Relaxed point defects in KAlSiTeSe3 (P1)

Each is one defect in a periodic cell, named by the atoms that it adds and removes. Nearby atoms may have rearranged, and its site needn't be the most stable one. Unless it was free, the lattice is the bulk crystal's, which may come from another functional.

Al in place of one Se atom (Al8K7Se20Si7Te7, charge +2, atomic moments summing to 0.4 μB), relaxed in r2SCAN+rVV10:
49
Lattice="0.909 -4.7236 -10.0513 0.0448 10.699 -5.0567 11.572 -6.5777 -0.188" pbc="T T T"
Se 9.89 1.142 -14.408
Al 4.151 3.463 -13.914
K 6.769 0.236 -13.759
Se 11.491 -2.95 -13.297
Se 3.284 4.605 -11.994
Se 8.345 -2.123 -11.813
Si 5.501 4.627 -11.455
Si 4.149 -2.184 -11.45
Si 10.579 -1.958 -11.436
Te 9.762 -6.235 -11.083
Te 4.734 0.234 -11.067
Te 11.357 0.407 -11.089
K 2.368 2.37 -9.969
Se 6.021 3.467 -9.536
Se 4.585 -3.136 -9.406
Se 11.087 -2.984 -9.443
K 1.361 -4.137 -8.997
K 7.912 -4.004 -8.977
K 9.237 2.296 -8.961
Al 10.67 -7.356 -8.931
Al 12.013 -0.839 -8.893
Al 5.261 -0.914 -8.804
Se 1.525 -0.709 -8.765
Se 6.426 -7.01 -8.255
Se 2.76 5.905 -8.173
Se 7.516 -0.629 -8.116
Se 10.42 -6.277 -6.761
Se 11.106 -0.011 -6.844
Si 1.083 0.218 -6.772
Se 6.071 6.354 -6.684
Al 4.141 0.153 -6.501
Te 2.479 2.372 -6.448
Si 1.787 6.824 -6.326
Si 6.696 0.25 -6.172
Te 7.308 2.668 -5.973
Te 6.239 -3.738 -5.88
Se 2.282 -0.941 -5.078
Se 7.64 -0.693 -4.317
Se 2.511 5.931 -4.334
K 10.891 -1.835 -4.009
Al 2.449 1.283 -3.979
Al 8.251 1.576 -3.765
Al 6.856 -5.123 -3.743
Se 9.187 -4.92 -3.167
K 4.871 -1.834 -3.126
Se 4.566 1.598 -3.024
Se 1.116 2.179 -2.247
Si 8.251 -3.956 -1.314
Te 2.296 -1.444 -1.014

Al in place of one Te atom (Al8K7Se21Si7Te6, charge +1), relaxed in r2SCAN+rVV10:
49
Lattice="0.909 -4.7236 -10.0513 0.0448 10.699 -5.0567 11.572 -6.5777 -0.188" pbc="T T T"
Al 4.298 3.268 -13.918
K 7.118 0.305 -13.819
Se 11.459 -2.963 -13.661
Se 6.592 3.559 -13.298
Se 8.34 -2.33 -12.112
Se 3.348 4.235 -11.942
Si 10.587 -2.06 -11.732
Si 4.265 -1.947 -11.359
Si 5.577 4.461 -11.447
Te 11.263 0.318 -11.251
Te 10.107 -6.233 -11.131
Te 5.037 0.417 -11.028
Se 11.23 -3.064 -9.752
Se 10.125 -9.633 -9.601
Se 4.917 -2.894 -9.372
Se 6.151 3.478 -9.44
K 2.72 2.329 -9.322
K 8.095 -4.113 -9.078
Al 12.059 -0.9 -9.078
K 9.465 2.444 -8.961
Al 10.831 -7.432 -8.946
K 1.742 -4.103 -8.866
Al 5.705 -0.681 -8.742
Se 2.825 5.799 -8.328
Se 1.591 -0.704 -8.155
Se 7.98 -0.488 -8.088
Se 11.27 -0.005 -6.995
Se 9.966 -6.422 -6.938
Se 4.859 0.253 -6.631
Si 1.949 6.766 -6.44
Si 0.626 0.242 -6.324
Te 6.272 -3.871 -6.053
Si 7.167 0.392 -6.091
Te 1.42 2.642 -5.992
Al 4.437 2.886 -5.908
Se 2.665 5.775 -4.478
Se 7.627 -1.061 -4.324
Se 1.175 -0.727 -4.315
K 10.97 -1.784 -4.091
Al 8.237 1.223 -3.995
K 4.405 -1.875 -3.912
Al 6.978 -5.036 -3.83
Al 1.921 1.444 -3.664
Se 9.327 -4.879 -3.342
Se 4.262 1.673 -3.154
Se 6.205 -4.116 -1.759
Se 1.112 2.548 -1.722
Si 8.463 -3.888 -1.466
Te 2.589 -1.536 -1.005

Al in place of one Te atom (Al8K7Se21Si7Te6, charge +3), relaxed in r2SCAN+rVV10:
49
Lattice="0.909 -4.7236 -10.0513 0.0448 10.699 -5.0567 11.572 -6.5777 -0.188" pbc="T T T"
Se 9.94 0.835 -14.19
Al 4.251 3.353 -13.871
Se 11.658 -3.055 -13.375
K 6.739 0.15 -13.44
Se 8.52 -2.191 -11.776
Se 3.399 4.352 -11.816
Si 10.835 -2.017 -11.464
Si 5.604 4.542 -11.496
Si 4.028 -2.015 -11.396
Te 9.512 -6.774 -11.291
Te 11.778 0.255 -11.216
Te 4.415 0.443 -11.06
Se 6.437 3.167 -9.649
Se 11.346 -3.076 -9.524
K 9.705 2.095 -9.474
Se 4.83 -2.892 -9.411
K 1.726 -4.051 -8.984
Al 10.553 -7.508 -8.92
K 8.137 -4.017 -8.947
Al 5.398 -0.618 -8.909
K 2.921 2.591 -8.884
Al 0.634 5.674 -8.717
Se 7.755 -0.337 -8.451
Se 1.289 -0.53 -8.34
Se 6.544 -7.063 -8.242
Se 2.95 5.945 -8.221
Al 7.131 3.309 -7.203
Se 9.726 -6.417 -6.975
Se 11.309 0.115 -6.948
Se 4.632 0.493 -6.898
Si 6.876 0.833 -6.706
Se 6.09 5.519 -6.673
Si 11.988 -6.19 -6.606
Si 1.991 6.897 -6.372
Te 1.027 2.779 -5.974
Te 6.398 -3.823 -5.838
Se 7.545 -0.308 -4.808
Se 1.116 -0.646 -4.487
Se 2.655 5.872 -4.419
K 4.283 -1.558 -4.108
Al 7.103 -5.307 -3.921
K 11.108 -1.665 -3.842
Al 1.843 1.55 -3.823
Al 8.477 1.293 -3.461
Se 4.149 1.836 -3.193
Se 9.178 -5.866 -2.75
Se 0.896 2.359 -1.771
Si 8.248 -4.496 -1.089
Te 2.702 -1.428 -0.986

Al in place of one Te atom (Al8K7Se21Si7Te6, charge -1), loosely relaxed in r2SCAN+rVV10:
49
Lattice="0.909 -4.7236 -10.0513 0.0448 10.699 -5.0567 11.572 -6.5777 -0.188" pbc="T T T"
Se 9.954 1.069 -14.575
K 6.803 0.062 -13.925
Al 4.221 3.289 -13.915
Se 11.278 -2.88 -13.655
Se 6.523 3.497 -13.345
Se 3.302 4.211 -11.914
Se 8.284 -2.411 -11.82
Si 10.525 -2.118 -11.653
Si 5.557 4.436 -11.469
Si 4.121 -2.003 -11.299
Te 11.238 0.284 -11.226
Te 10 -6.239 -11.102
Te 4.888 0.36 -10.998
Se 11.391 -3.131 -9.741
Se 6.222 3.426 -9.468
Se 4.732 -2.935 -9.293
K 8.065 -4.218 -8.981
K 9.429 2.328 -8.978
Al 10.692 -7.441 -8.898
K 1.576 -4.129 -8.872
K 3.049 2.464 -8.863
Al 0.506 5.653 -8.896
Al 5.725 -0.762 -8.763
Se 8.052 -0.962 -8.378
Se 2.838 5.93 -8.353
Se 1.44 -0.628 -8.106
Se 11.255 0.004 -7.022
Se 9.788 -6.495 -6.882
Se 5.099 0.449 -6.769
Si 12.019 -6.261 -6.465
Si 1.921 6.83 -6.459
Si 7.495 0.251 -6.448
Al 7.129 2.651 -6.317
Te 6.228 -3.887 -6.014
Te 1.119 2.71 -5.935
Se 7.746 -0.936 -4.469
Se 2.599 5.809 -4.506
Se 1.085 -0.659 -4.297
K 4.464 -1.624 -4.014
K 10.954 -1.616 -3.973
Al 7.906 1.515 -4.041
Al 6.945 -5.097 -3.787
Al 1.825 1.554 -3.694
Se 9.275 -4.858 -3.275
Se 4.134 1.749 -3.114
Se 6.098 -4.009 -1.825
Se 0.966 2.542 -1.685
Si 8.346 -3.888 -1.425
Te 2.57 -1.479 -1.011

Al in place of one Te atom (Al8K7Se21Si7Te6, charge +2, atomic moments summing to 0.4 μB), relaxed in r2SCAN+rVV10:
49
Lattice="0.909 -4.7236 -10.0513 0.0448 10.699 -5.0567 11.572 -6.5777 -0.188" pbc="T T T"
Al 4.355 3.247 -13.951
K 7.199 0.321 -13.877
Se 11.458 -2.945 -13.631
Se 8.311 -2.309 -12.1
Se 3.401 4.226 -11.985
Si 10.564 -2.044 -11.711
Si 5.629 4.468 -11.495
Si 4.205 -1.847 -11.349
Te 11.233 0.332 -11.245
Te 10.109 -6.217 -11.135
Te 5.02 0.5 -11.1
Se 11.194 -3.057 -9.738
Se 10.196 -9.628 -9.644
Se 6.212 3.483 -9.495
Se 4.896 -2.79 -9.387
K 2.702 2.396 -9.345
K 8.075 -4.1 -9.115
Al 12.038 -0.896 -9.085
Al 10.86 -7.423 -8.971
K 9.479 2.468 -8.934
K 1.761 -4.135 -8.83
Al 5.695 -0.566 -8.806
Se 2.815 5.767 -8.362
Se 6.599 -7.135 -8.292
Se 1.631 -0.698 -8.156
Se 7.933 -0.416 -8.076
Se 11.279 -0.031 -6.979
Se 9.991 -6.424 -6.947
Se 4.846 0.332 -6.577
Si 1.964 6.736 -6.472
Si 0.633 0.166 -6.323
Te 6.305 -3.856 -6.106
Si 7.189 0.459 -6.053
Te 1.382 2.614 -5.93
Al 4.071 2.502 -5.542
Se 2.749 5.734 -4.534
Se 7.624 -1.04 -4.332
Se 1.177 -0.807 -4.309
K 11.002 -1.684 -4.043
Al 7.046 -5.033 -3.894
K 4.428 -1.978 -3.905
Al 8.252 1.227 -3.94
Al 1.779 1.353 -3.559
Se 9.393 -4.832 -3.398
Se 4.186 1.601 -3.134
Se 6.26 -4.173 -1.803
Se 1.058 2.588 -1.682
Si 8.513 -3.884 -1.502
Te 2.593 -1.561 -1.018

Al in place of one Te atom (Al8K7Se21Si7Te6, charge -2, atomic moments summing to 0.3 μB), loosely relaxed in r2SCAN+rVV10:
49
Lattice="0.909 -4.7236 -10.0513 0.0448 10.699 -5.0567 11.572 -6.5777 -0.188" pbc="T T T"
Se 9.971 1.069 -14.555
K 6.796 0.055 -13.938
Al 4.23 3.258 -13.873
Se 11.494 -2.95 -13.479
Se 6.539 3.448 -13.335
Se 8.379 -2.315 -11.872
Se 3.331 4.187 -11.877
Si 10.602 -2.115 -11.584
Si 4.151 -2.082 -11.392
Si 5.599 4.314 -11.389
Te 11.34 0.285 -11.184
Te 9.923 -6.206 -11.087
Te 4.837 0.292 -11.032
Se 11.364 -3.122 -9.627
Se 4.794 -3.117 -9.453
Se 6.27 3.284 -9.338
K 9.475 2.298 -8.985
Al 10.641 -7.426 -8.901
K 1.588 -4.165 -8.883
K 8.091 -4.09 -8.917
Al 5.607 -0.919 -8.809
K 3.083 2.394 -8.809
Al 0.524 5.651 -8.834
Se 7.902 -0.773 -8.327
Se 2.852 5.882 -8.288
Se 1.39 -0.633 -8.159
Se 11.242 0.027 -6.993
Se 9.772 -6.508 -6.857
Se 4.694 0.038 -6.868
Si 12.013 -6.287 -6.485
Si 7.028 0.539 -6.508
Si 1.913 6.805 -6.416
Al 7.43 2.944 -6.339
Te 6.304 -4.029 -5.873
Te 1.069 2.7 -5.941
Se 7.622 -0.596 -4.54
Se 2.543 5.788 -4.454
Se 1.125 -0.702 -4.34
Al 8.16 1.778 -4.163
K 10.757 -1.631 -4.053
K 4.534 -1.679 -3.983
Al 1.854 1.513 -3.753
Al 6.978 -5.287 -3.598
Se 9.304 -4.772 -3.266
Se 4.172 1.739 -3.234
Se 6.094 -4.007 -1.77
Se 0.99 2.45 -1.733
Si 8.345 -3.88 -1.396
Te 2.596 -1.517 -0.991

Al in place of one K atom (Al8K6Se21Si7Te7, charge +2), relaxed in r2SCAN+rVV10:
49
Lattice="0.909 -4.7236 -10.0513 0.0448 10.699 -5.0567 11.572 -6.5777 -0.188" pbc="T T T"
Se 9.938 1.077 -14.652
Al 4.288 3.182 -13.952
K 6.678 0.009 -13.903
Se 11.86 -2.95 -13.659
Se 6.553 3.541 -13.395
Al 2.184 5.577 -13.417
Se 8.725 -2.132 -12.033
Se 3.353 4.058 -11.865
Te 12.067 0.285 -11.791
Si 10.96 -2.027 -11.747
Si 5.658 4.514 -11.521
Si 3.73 -2.21 -11.198
Te 9.942 -6.186 -11.138
Te 4.58 0.117 -10.858
Se 11.602 -2.93 -9.767
Se 6.205 3.48 -9.578
K 9.498 2.473 -9.169
Se 4.158 -3.215 -9.101
Al 0.814 5.846 -9.059
Al 10.696 -7.447 -8.979
K 8.348 -4.008 -8.868
K 3.128 2.434 -8.67
Al 5.209 -0.99 -8.577
Se 7.598 -0.735 -8.337
Se 1.424 -0.597 -8.194
Se 2.982 6.221 -8.205
Se 11.161 0.06 -7.321
Se 9.792 -6.517 -6.949
Se 4.613 0.106 -6.556
Si 12.028 -6.293 -6.518
Si 6.896 0.311 -6.431
Si 1.728 6.918 -6.425
Te 7.591 2.731 -6.242
Te 6.119 -3.796 -6.061
Te 1.124 2.672 -5.919
Se 7.752 -0.579 -4.489
Se 2.434 5.826 -4.527
Se 1.114 -0.766 -4.386
Al 8.498 1.66 -4.088
K 10.827 -1.86 -4.045
Al 6.849 -4.995 -3.839
Al 1.755 1.439 -3.696
K 4.575 -1.542 -3.639
Se 9.166 -4.798 -3.368
Se 4.017 1.656 -2.895
Se 6.052 -4.045 -1.796
Se 0.665 2.26 -1.723
Si 8.312 -3.85 -1.458
Te 2.248 -1.303 -0.763

Al in place of one K atom (Al8K6Se21Si7Te7, charge +1, atomic moments summing to 0.4 μB), relaxed in r2SCAN+rVV10:
49
Lattice="0.909 -4.7236 -10.0513 0.0448 10.699 -5.0567 11.572 -6.5777 -0.188" pbc="T T T"
Se 9.997 1.036 -14.658
Al 4.162 3.249 -13.873
Se 11.719 -3.084 -13.425
Se 6.448 3.612 -13.375
Al 1.736 5.534 -13.416
Se 8.54 -2.207 -11.984
Se 3.252 4.164 -11.81
Si 10.761 -2.084 -11.549
Si 5.562 4.576 -11.496
Te 11.731 0.247 -11.444
Si 4.056 -2.087 -11.349
Te 9.976 -6.228 -11.128
Te 4.79 0.303 -11.045
Se 11.397 -3.044 -9.59
Se 6.17 3.529 -9.566
Se 4.72 -3.07 -9.378
K 9.512 2.402 -9.187
Al 10.739 -7.486 -8.961
K 8.1 -4.071 -9.008
Al 0.613 5.737 -8.855
Al 5.516 -0.874 -8.827
K 3.055 2.361 -8.8
Se 7.864 -0.64 -8.363
Se 2.866 6.091 -8.174
Se 1.46 -0.709 -8.149
Se 11.124 0.031 -7.078
Se 9.809 -6.524 -6.963
Se 4.74 0.1 -6.775
Si 6.989 0.326 -6.484
Si 0.476 0.269 -6.339
Si 1.745 6.893 -6.348
Te 7.694 2.731 -6.191
Te 6.113 -3.746 -6.051
Te 1.134 2.67 -5.971
Se 7.706 -0.636 -4.511
Se 1.118 -0.711 -4.354
Se 2.468 5.824 -4.444
K 10.859 -1.88 -4.043
Al 8.411 1.586 -3.998
K 5.805 4.795 -3.965
Al 6.893 -4.97 -3.866
K 4.438 -1.579 -3.732
Al 1.841 1.503 -3.74
Se 9.218 -4.819 -3.372
Se 4.158 1.734 -3.15
Se 6.088 -4.039 -1.815
Se 0.928 2.384 -1.719
Si 8.352 -3.885 -1.462
Te 2.167 -1.329 -0.742

One interstitial K atom (Al15K16Se45Si15Te15, charge +1), relaxed in r2SCAN+rVV10:
106
Lattice="-14.41 -6.4696 0.2772 9.2439 -8.3778 9.9079 -0.8643 15.4226 4.9945" pbc="T T T"
Se -10.566 -4.808 0.914
Al -3.207 -2.66 1.342
K -5.768 0.71 1.341
K -13.737 -5.841 1.494
Al -9.757 -2.622 1.482
Se -0.895 -2.427 1.884
Se -7.431 -2.31 1.947
Se -13.924 -2.375 2.131
Se 2.362 -1.791 3.265
K -5.951 -4.894 3.44
Se -4.088 -1.801 3.414
Se -2.704 4.774 3.354
Se -10.594 -1.694 3.526
Se -9.149 4.965 3.472
Si -0.459 5.001 3.732
Si -1.834 -1.535 3.774
Si -6.883 5.114 3.848
Si -9.803 -8.013 3.898
Si -8.348 -1.434 3.858
Si -13.444 5.015 3.94
Te -1.219 0.871 4.133
Te 0.195 7.397 4.091
Te -2.561 -5.653 4.237
Te -9.231 -5.599 4.248
Te -6.118 7.481 4.24
Te -7.668 0.945 4.259
K -9.377 8.55 4.334
Se -1.102 -2.527 5.711
Se 0.224 3.994 5.683
Se -4.812 10.552 5.743
Se -9.091 -8.997 5.847
Se -7.609 -2.506 5.766
Se -6.273 4.075 5.806
Se -12.761 4.014 5.89
K 2.141 -3.541 6.24
Al -0.435 -0.297 6.326
K -2.992 3.033 6.313
Al 0.948 6.204 6.285
K -1.555 9.52 6.275
K -5.839 -10.018 6.42
Al -8.419 -6.771 6.445
Al -6.929 -0.289 6.43
K -9.485 3.039 6.409
Al -5.513 6.258 6.45
Al -1.869 -6.862 6.451
K -10.881 -3.443 6.498
Al -12.058 6.217 6.517
K -4.162 -3.378 6.631
Se -6.075 -6.479 6.92
Se 1.869 -0.056 6.917
Se 0.451 -6.61 6.955
Se -4.621 -0.012 6.999
Se -9.726 6.476 7.025
Se -3.19 6.467 6.99
Se -11.136 -0.015 7.084
Se 5.168 0.602 8.224
Se 3.75 -5.933 8.288
Se -1.349 0.642 8.337
Se 0.094 7.131 8.324
Se -7.845 0.62 8.449
Se -2.734 -5.919 8.471
Se -6.378 7.165 8.49
Si 5.996 -5.703 8.659
Si 2.339 7.364 8.691
Si -0.48 -5.673 8.825
Si -6.996 -5.62 8.845
Si 0.886 0.862 8.772
Si -5.614 0.882 8.863
Si -4.125 7.37 8.868
Te 6.659 -3.309 9.032
Te 3.02 9.754 9.046
Te 0.215 -3.278 9.125
Te 1.575 3.25 9.11
Te -1.268 -9.807 9.199
Te -4.92 3.264 9.239
Te -6.357 -3.231 9.272
Se 6.673 -6.716 10.609
Se 3.008 6.357 10.647
Se -6.284 -6.676 10.758
Se 0.183 -6.633 10.803
Se -4.991 -0.129 10.835
Se 1.507 -0.132 10.762
Se -3.475 6.365 10.825
K -1.886 -1.295 11.021
Al 7.408 -4.512 11.224
K 4.915 -1.159 11.189
K 6.243 5.338 11.151
Al 3.749 8.563 11.248
Al 2.312 2.076 11.307
K -0.196 5.366 11.289
K -3.025 -7.706 11.405
Al -5.583 -4.481 11.429
Al 0.932 -4.415 11.357
Al -4.221 2.062 11.443
Se 4.636 2.289 11.835
Se 3.257 -4.202 11.873
Se -3.254 -4.268 11.972
Se -1.889 2.276 11.995
Se -8.339 2.334 12.054
Se 7.968 2.895 13.197
Se 1.46 3.004 13.351
Se -5.088 3.003 13.464
Si 3.709 3.197 13.723
Si -2.851 3.238 13.854
Te 4.383 5.589 14.082
Te -3.559 -0.953 14.213

Si in place of one Al atom (Al14K15Se45Si16Te15, charge +1), relaxed in r2SCAN+rVV10:
105
Lattice="-14.41 -6.4696 0.2772 9.2439 -8.3778 9.9079 -0.8643 15.4226 4.9945" pbc="T T T"
Se -10.428 -4.73 0.9
K 0.678 0.632 1.24
Al -3.256 -2.647 1.344
K -5.742 0.732 1.311
Si -9.732 -2.6 1.443
Se -7.5 -2.405 1.941
Se -0.941 -2.408 1.883
Se -13.911 -2.345 2.098
Se 2.376 -1.743 3.274
Se -2.684 4.798 3.343
Se -10.601 -1.732 3.383
Se -4.14 -1.729 3.377
Se -9.192 4.807 3.468
Si -0.44 5.03 3.711
Si -1.886 -1.498 3.76
Si -6.945 5.037 3.838
Si -9.789 -7.988 3.921
Si -8.349 -1.451 3.891
Si -13.451 5.097 3.952
Te -1.221 0.894 4.125
Te 0.236 7.418 4.082
Te -2.619 -5.64 4.17
Te -7.7 0.92 4.222
Te -6.248 7.422 4.197
Te -9.104 -5.594 4.28
Se -1.206 -2.51 5.708
Se 0.241 4.011 5.657
Se -4.864 10.57 5.749
Se -7.716 -2.488 5.806
Se -6.272 4.019 5.788
Se -9.118 -8.995 5.873
Se -12.774 4.079 5.897
K 2.085 -3.526 6.229
K 3.483 2.959 6.219
K -1.574 9.546 6.249
Al -0.468 -0.303 6.319
K -2.978 3.026 6.299
Al 0.956 6.219 6.282
K -5.852 -10.014 6.372
Al -1.873 -6.822 6.361
K -4.387 -3.505 6.356
Al -6.957 -0.274 6.446
K -9.495 3.068 6.433
Al -5.524 6.223 6.399
K -8.012 9.493 6.389
Al -8.378 -6.796 6.488
Al -12.037 6.277 6.515
Se 0.446 -6.599 6.907
Se 1.855 -0.063 6.85
Se -3.203 6.474 6.939
Se -6.057 -6.546 7.013
Se -4.641 -0.031 6.959
Se -9.712 6.523 7.036
Se -11.126 -0.013 7.08
Se 5.162 0.602 8.237
Se 3.759 -5.924 8.284
Se 0.097 7.149 8.312
Se -2.747 -5.92 8.401
Se -1.331 0.619 8.356
Se -6.392 7.143 8.438
Se -7.826 0.651 8.465
Si 6.005 -5.697 8.656
Si 0.914 0.848 8.731
Si 2.344 7.377 8.686
Si -0.502 -5.686 8.781
Si -5.576 0.883 8.847
Si -4.149 7.385 8.813
Si -7.003 -5.632 8.89
Te 6.685 -3.307 9.019
Te 0.178 -3.298 9.136
Te 1.589 3.241 9.097
Te 3.011 9.769 9.052
Te -6.329 -3.239 9.244
Te -4.899 3.279 9.212
Te -1.2 -9.788 9.257
Se 6.686 -6.711 10.606
Se 3.023 6.363 10.634
Se 0.164 -6.7 10.74
Se 1.586 -0.159 10.686
Se -4.898 -0.127 10.804
Se -3.468 6.383 10.782
Se -6.341 -6.631 10.853
Al 7.412 -4.505 11.214
K 4.867 -1.186 11.174
K -0.161 5.388 11.236
Al 3.756 8.57 11.245
K -3.104 -7.592 11.326
Al 0.913 -4.486 11.338
K -1.614 -1.169 11.302
Al 2.325 2.044 11.291
K -8.124 -1.121 11.431
Al -4.171 2.077 11.399
Al -5.6 -4.424 11.451
Se 4.645 2.292 11.826
Se 3.235 -4.247 11.861
Se -1.831 2.342 11.946
Se -3.272 -4.178 11.973
Se -8.329 2.343 12.049
Se 7.958 2.971 13.214
Se 1.453 2.956 13.337
Se -5.014 3.016 13.463
Si 3.702 3.196 13.703
Si -2.789 3.242 13.785
Te 4.365 5.591 14.059
Te -3.522 -0.884 14.232

Al in place of one Si atom (Al16K15Se45Si14Te15, charge -1), relaxed in r2SCAN+rVV10:
105
Lattice="-14.41 -6.4696 0.2772 9.2439 -8.3778 9.9079 -0.8643 15.4226 4.9945" pbc="T T T"
Se -10.492 -4.839 0.844
K -5.85 0.592 1.346
Al -3.252 -2.657 1.35
K -13.687 -5.798 1.484
Al -9.723 -2.618 1.495
Se -7.399 -2.451 1.882
Se -0.925 -2.405 1.877
Se -13.977 -2.364 2.113
Se 2.386 -1.755 3.28
Se -4.112 -1.742 3.384
Se -2.733 4.803 3.359
Se -10.684 -1.73 3.458
Se -9.181 4.864 3.466
Si -0.481 5.022 3.721
Si -1.87 -1.503 3.759
Si -6.933 5.082 3.841
Si -9.775 -7.989 3.935
Al -8.34 -1.505 3.873
Si -13.436 5.07 3.972
Te -1.203 0.89 4.122
Te 0.197 7.414 4.083
Te -2.607 -5.609 4.186
Te -6.266 7.478 4.193
Te -9.098 -5.6 4.296
Te -7.654 0.983 4.27
Se -1.189 -2.506 5.716
Se 0.204 4.017 5.674
Se -4.833 10.559 5.724
Se -6.258 4.094 5.803
Se -9.104 -9.003 5.889
Se -7.633 -2.534 5.923
Se -12.759 4.065 5.928
K 2.093 -3.52 6.232
K -4.451 -3.481 6.334
Al -0.453 -0.3 6.317
K -3.026 3.002 6.282
Al 0.946 6.222 6.276
K -1.569 9.554 6.257
K -5.822 -10.024 6.4
Al -1.878 -6.814 6.382
K -10.856 -3.409 6.4
Al -6.976 -0.31 6.396
K -9.458 3.024 6.404
Al -5.53 6.292 6.394
K -8.069 9.643 6.351
Al -8.365 -6.792 6.492
Al -12.019 6.272 6.522
Se 1.873 -0.054 6.832
Se 0.446 -6.575 6.908
Se -3.205 6.517 6.928
Se -6.043 -6.565 7.036
Se -4.63 -0.033 6.977
Se -9.699 6.519 7.05
Se -11.144 0.01 7.082
Se 5.179 0.6 8.25
Se 3.727 -5.943 8.289
Se -1.307 0.633 8.35
Se 0.083 7.149 8.314
Se -2.739 -5.893 8.417
Se -6.393 7.213 8.432
Se -7.818 0.626 8.479
Si 5.969 -5.709 8.674
Si 0.941 0.857 8.715
Si 2.329 7.38 8.686
Si -0.493 -5.661 8.791
Si -5.584 0.865 8.838
Si -4.147 7.427 8.807
Si -6.985 -5.652 8.916
Te 6.633 -3.316 9.034
Te 0.19 -3.273 9.147
Te 1.631 3.243 9.068
Te 3.013 9.769 9.054
Te -1.258 -9.811 9.177
Te -4.919 3.267 9.208
Te -6.3 -3.269 9.3
Se 6.632 -6.72 10.627
Se 3.007 6.364 10.637
Se 0.177 -6.667 10.743
Se 1.617 -0.157 10.666
Se -4.895 -0.134 10.801
Se -3.475 6.408 10.755
Se -6.308 -6.683 10.862
Al 7.36 -4.511 11.234
K 4.881 -1.173 11.194
K -1.614 -1.141 11.303
Al 2.358 2.048 11.269
K -0.197 5.353 11.267
Al 3.739 8.568 11.25
K -2.984 -7.743 11.415
Al 0.921 -4.469 11.354
K -8.11 -1.121 11.405
Al -4.169 2.071 11.397
Al -5.568 -4.479 11.477
Se 4.679 2.289 11.804
Se 3.244 -4.217 11.87
Se -1.849 2.314 11.923
Se -3.244 -4.232 12.014
Se -8.352 2.34 12.068
Se 7.973 2.93 13.229
Se 1.487 2.97 13.292
Se -5.037 2.989 13.427
Si 3.73 3.198 13.684
Si -2.785 3.226 13.816
Te 4.399 5.587 14.056
Te -3.518 -0.915 14.234

One K vacancy (Al15K14Se45Si15Te15, charge -1), relaxed in r2SCAN+rVV10:
104
Lattice="-14.41 -6.4696 0.2772 9.2439 -8.3778 9.9079 -0.8643 15.4226 4.9945" pbc="T T T"
Se -10.533 -4.834 0.9
K -5.744 0.677 1.35
Al -3.234 -2.673 1.371
Al -9.761 -2.65 1.462
Se -0.919 -2.466 1.859
Se -7.429 -2.378 1.991
Se -13.894 -2.375 2.142
Se 2.367 -1.748 3.333
Se -2.69 4.774 3.32
Se -4.075 -1.695 3.385
Se -10.61 -1.702 3.502
Se -9.199 4.828 3.464
Si -1.808 -1.494 3.72
Si -0.448 5.029 3.699
Si -6.952 5.051 3.837
Si -9.807 -8.014 3.938
Si -8.37 -1.47 3.868
Te -1.008 0.859 4.02
Si -13.463 5.123 3.973
Te 0.206 7.428 4.084
Te -2.62 -5.64 4.178
Te -7.706 0.926 4.242
Te -6.271 7.438 4.207
Te -9.112 -5.622 4.303
Se -1.183 -2.507 5.696
Se 0.217 4.032 5.673
Se -7.691 -2.476 5.825
Se -6.274 4.034 5.786
Se -4.885 10.551 5.763
Se -9.083 -9.028 5.881
Se -12.776 4.101 5.914
K 2.079 -3.514 6.233
K -2.97 2.943 6.203
K -4.395 -3.479 6.326
Al -0.448 -0.293 6.275
Al 0.945 6.231 6.278
K -8.128 9.561 6.345
K -1.566 9.568 6.256
K -5.812 -10.064 6.418
Al -1.885 -6.833 6.376
K -10.943 -3.499 6.414
Al -6.96 -0.271 6.435
K -9.512 3.082 6.408
Al -5.537 6.236 6.403
Al -8.36 -6.82 6.485
Al -12.11 6.335 6.532
Se 0.437 -6.583 6.906
Se 1.874 -0.073 6.866
Se -3.216 6.481 6.931
Se -6.036 -6.564 7.019
Se -4.634 -0.038 6.958
Se -9.761 6.534 7.022
Se -11.14 0.004 7.089
Se 5.185 0.58 8.243
Se 3.746 -5.923 8.299
Se -1.327 0.597 8.334
Se 0.084 7.143 8.323
Se -2.752 -5.908 8.407
Se -6.407 7.159 8.435
Se -7.811 0.662 8.471
Si 6 -5.712 8.687
Si 0.911 0.83 8.731
Si 2.33 7.375 8.698
Si -0.508 -5.671 8.785
Si -5.562 0.888 8.84
Si -4.161 7.393 8.809
Si -6.98 -5.65 8.895
Te 6.692 -3.327 9.047
Te 1.58 3.226 9.098
Te 2.993 9.769 9.06
Te -1.274 -9.819 9.187
Te 0.138 -3.273 9.155
Te -4.865 3.272 9.19
Te -6.308 -3.258 9.258
Se 6.707 -6.755 10.59
Se 3.012 6.367 10.649
Se 0.175 -6.685 10.732
Se 1.581 -0.175 10.693
Se -6.302 -6.66 10.848
Se -4.89 -0.117 10.79
Se -3.482 6.385 10.763
Al 7.459 -4.572 11.218
K 4.89 -1.207 11.194
Al 0.901 -4.476 11.335
Al 2.323 2.032 11.295
K -0.208 5.347 11.281
Al 3.74 8.578 11.257
K -3.048 -7.706 11.356
K -1.645 -1.117 11.407
Al -4.166 2.097 11.419
Al -5.573 -4.452 11.462
K -8.07 -1.105 11.474
Se 4.644 2.273 11.834
Se 3.225 -4.236 11.862
Se -3.258 -4.178 12.002
Se -1.847 2.317 11.959
Se -8.352 2.341 12.053
Se 7.945 2.922 13.204
Se 1.454 2.959 13.325
Se -5.048 2.964 13.448
Si 3.7 3.185 13.715
Si -2.817 3.203 13.849
Te 4.385 5.568 14.076
Te -3.711 -0.842 14.3
